Relaxed structures: P63/mmc AuSn(0001) on P63/mmc Hf(0001)

4 cells of AuSn(0001) on 7 of Hf(0001), with [2-1-10] along [5-4-10]; the film is strained by −2.9% and −2.9% in the plane and +3.6% along its normal. The learned potential PET-MAD placed the film on the substrate, for up to three pairs of terminations. DFT then relaxed up to 6 Å on each side of the interface, with the rest of the substrate held and the rest of the film rigid, and the same atoms of each slab alone.

The interface (20 Au, 35 Hf and 20 Sn atoms), relaxed in r2SCAN+rVV10:
75
Lattice="-1.5914 8.269 0 -6.3655 -5.5126 0 0 0 38.4" pbc="T T F"
Hf -6.369 -1.838 6.698
Hf -3.186 -1.838 6.698
Hf -4.778 0.919 6.698
Hf -1.595 0.919 6.698
Hf -6.369 3.675 6.698
Hf -3.186 3.675 6.698
Hf -1.595 6.431 6.698
Hf -6.366 -3.676 9.119
Hf -4.775 -0.92 9.119
Hf -1.592 -0.92 9.119
Hf -6.366 1.836 9.119
Hf -3.183 1.836 9.119
Hf -4.775 4.593 9.119
Hf -1.592 4.593 9.119
Hf -6.365 -1.837 11.681
Hf -3.183 -1.837 11.681
Hf -4.774 0.919 11.681
Hf -1.591 0.919 11.681
Hf -6.365 3.675 11.681
Hf -3.183 3.675 11.681
Hf -1.591 6.431 11.681
Hf -6.362 -3.666 14.227
Hf -4.746 -0.892 14.219
Hf -1.546 -0.929 14.219
Hf -3.164 1.814 14.22
Hf -4.807 4.612 14.203
Hf -1.607 4.634 14.225
Hf -6.339 1.85 14.308
Hf -6.374 -1.798 16.595
Hf -3.147 -1.832 16.645
Hf -1.571 0.858 16.647
Hf -3.237 3.637 16.58
Hf -4.711 0.874 16.731
Hf -6.37 3.744 16.717
Hf -1.572 6.431 16.776
Au -1.629 2.751 18.67
Au -4.875 -2.328 18.822
Au -6.179 1.958 18.804
Au -3.215 5.328 18.829
Sn -2.875 -0.482 19.274
Sn -6.175 -4.417 20.11
Sn -6.988 -0.3 20.122
Sn -3.974 2.825 20.222
Au -2.256 0.966 21.438
Au -5.416 -2.064 21.544
Au -3.059 5.049 21.577
Au -6.25 2.062 21.658
Sn -4.562 0.246 22.915
Sn -5.409 4.458 22.961
Sn -2.325 7.276 22.975
Sn -1.466 3.083 23.062
Au -5.438 -1.966 24.428
Au -2.256 0.791 24.428
Au -6.234 2.169 24.428
Au -3.051 4.925 24.428
Sn -6.234 -4.263 25.874
Sn -3.051 -1.506 25.874
Sn -7.03 -0.128 25.874
Sn -3.847 2.628 25.874
Au -5.441 -1.965 27.323
Au -2.258 0.792 27.323
Au -6.237 2.17 27.323
Au -3.054 4.926 27.323
Sn -4.644 0.332 28.798
Sn -1.461 3.089 28.798
Sn -5.439 4.467 28.798
Sn -2.257 7.223 28.798
Au -5.439 -1.962 30.292
Au -2.256 0.795 30.292
Au -6.235 2.173 30.292
Au -3.052 4.929 30.292
Sn -6.234 -4.259 31.635
Sn -3.051 -1.503 31.635
Sn -7.03 -0.125 31.635
Sn -3.847 2.632 31.635

The strained slab of P63/mmc AuSn(0001) alone (20 Au and 20 Sn atoms), relaxed in r2SCAN+rVV10:
40
Lattice="-1.5914 8.269 0 -6.3655 -5.5126 0 0 0 26.88" pbc="T T F"
Sn -5.346 -1.555 6.839
Sn -2.214 7.44 7.532
Sn -2.225 2.941 7.88
Sn -5.074 4.016 7.861
Au -6.188 -3.894 8.218
Au -4.424 1.064 8.253
Au -3.072 -1.453 8.417
Au -7.031 -0.071 8.427
Au -2.063 0.798 9.827
Au -6.417 2.352 9.805
Au -3.074 4.891 9.808
Au -5.411 -1.825 9.898
Sn -4.597 0.466 11.193
Sn -1.436 3.131 11.252
Sn -5.427 4.521 11.271
Sn -2.257 7.203 11.269
Au -5.417 -1.953 12.709
Au -2.234 0.803 12.709
Au -6.213 2.182 12.709
Au -3.03 4.938 12.709
Sn -6.213 -4.25 14.155
Sn -3.03 -1.493 14.155
Sn -7.008 -0.115 14.155
Sn -3.826 2.641 14.155
Au -5.42 -1.952 15.603
Au -2.237 0.804 15.603
Au -6.215 2.183 15.603
Au -3.033 4.939 15.603
Sn -4.622 0.345 17.079
Sn -1.44 3.101 17.079
Sn -5.418 4.48 17.079
Sn -2.235 7.236 17.079
Au -5.418 -1.949 18.573
Au -2.235 0.807 18.573
Au -6.213 2.186 18.573
Au -3.031 4.942 18.573
Sn -6.213 -4.246 19.916
Sn -3.03 -1.49 19.916
Sn -7.008 -0.112 19.916
Sn -3.826 2.644 19.916

The interface (20 Au, 35 Hf and 20 Sn atoms), relaxed in r2SCAN+rVV10:
75
Lattice="-1.5914 8.269 0 -6.3655 -5.5126 0 0 0 40.32" pbc="T T F"
Hf -6.369 -1.838 7.455
Hf -3.186 -1.838 7.455
Hf -4.778 0.919 7.455
Hf -1.595 0.919 7.455
Hf -6.369 3.675 7.455
Hf -3.186 3.675 7.455
Hf -1.595 6.431 7.455
Hf -6.366 -3.676 9.876
Hf -4.775 -0.92 9.876
Hf -1.592 -0.92 9.876
Hf -6.366 1.836 9.876
Hf -3.183 1.836 9.876
Hf -4.775 4.593 9.876
Hf -1.592 4.593 9.876
Hf -6.365 -1.837 12.439
Hf -3.183 -1.837 12.439
Hf -4.774 0.919 12.439
Hf -1.591 0.919 12.439
Hf -6.365 3.675 12.439
Hf -3.183 3.675 12.439
Hf -1.591 6.431 12.439
Hf -3.233 1.831 14.947
Hf -6.333 -3.67 14.969
Hf -1.587 -0.995 14.956
Hf -4.726 -0.86 14.967
Hf -4.861 4.623 14.963
Hf -1.591 4.624 14.959
Hf -6.379 1.849 15.075
Hf -6.365 -1.784 17.316
Hf -1.585 0.878 17.268
Hf -3.228 3.65 17.275
Hf -3.202 -1.845 17.451
Hf -4.789 0.899 17.54
Hf -6.357 3.674 17.549
Hf -1.637 6.457 17.543
Au -1.611 2.722 19.404
Sn -5.221 -2.291 19.91
Sn -2.515 0.085 19.883
Sn -3.402 4.879 19.882
Sn -6.371 1.802 19.971
Au -4.801 -0.008 21.323
Au -5.565 4.061 21.338
Au -2.351 6.859 21.357
Sn -6.404 -4.556 22.715
Sn -3.923 2.266 22.733
Sn -7.162 -0.505 22.773
Sn -3.19 -1.858 22.874
Au -1.595 2.754 24.053
Au -4.795 0.036 24.203
Au -5.585 4.084 24.189
Au -2.343 6.923 24.202
Sn -5.574 -2.306 25.609
Sn -2.391 0.45 25.609
Sn -6.37 1.828 25.609
Sn -3.187 4.584 25.609
Au -4.778 -0.009 27.056
Au -1.595 2.747 27.056
Au -5.574 4.125 27.056
Au -2.391 6.881 27.056
Sn -6.367 -4.6 28.511
Sn -3.184 -1.844 28.511
Sn -7.163 -0.466 28.511
Sn -3.98 2.291 28.511
Au -4.777 -0.005 29.94
Au -1.594 2.752 29.94
Au -5.572 4.13 29.94
Au -2.39 6.886 29.94
Sn -5.578 -2.305 31.58
Sn -2.396 0.452 31.58
Sn -6.374 1.83 31.58
Sn -3.191 4.586 31.58
Au -4.785 -0.008 32.852
Au -1.602 2.748 32.852
Au -5.58 4.126 32.852
Au -2.398 6.883 32.852

The strained slab of P63/mmc AuSn(0001) alone (20 Au and 20 Sn atoms), relaxed in r2SCAN+rVV10:
40
Lattice="-1.5914 8.269 0 -6.3655 -5.5126 0 0 0 26.88" pbc="T T F"
Sn -5.597 -2.307 6.952
Sn -2.415 0.449 6.952
Sn -6.393 1.828 6.951
Sn -3.211 4.585 6.951
Au -4.808 -0.029 8.329
Au -1.626 2.727 8.329
Au -5.603 4.105 8.328
Au -2.421 6.861 8.328
Sn -6.394 -4.61 9.83
Sn -3.211 -1.853 9.83
Sn -7.19 -0.475 9.831
Sn -4.007 2.281 9.831
Au -4.796 0.002 11.269
Au -1.613 2.758 11.269
Au -5.591 4.137 11.269
Au -2.409 6.893 11.269
Sn -5.593 -2.302 12.704
Sn -2.41 0.455 12.704
Sn -6.389 1.833 12.704
Sn -3.206 4.589 12.704
Au -4.797 -0.005 14.151
Au -1.615 2.752 14.151
Au -5.593 4.13 14.151
Au -2.41 6.886 14.151
Sn -6.386 -4.595 15.606
Sn -3.203 -1.839 15.606
Sn -7.182 -0.461 15.606
Sn -3.999 2.296 15.606
Au -4.796 0 17.035
Au -1.613 2.757 17.035
Au -5.591 4.135 17.035
Au -2.409 6.891 17.035
Sn -5.597 -2.3 18.675
Sn -2.415 0.456 18.675
Sn -6.393 1.835 18.675
Sn -3.21 4.591 18.675
Au -4.804 -0.003 19.947
Au -1.621 2.753 19.947
Au -5.599 4.131 19.947
Au -2.417 6.888 19.947
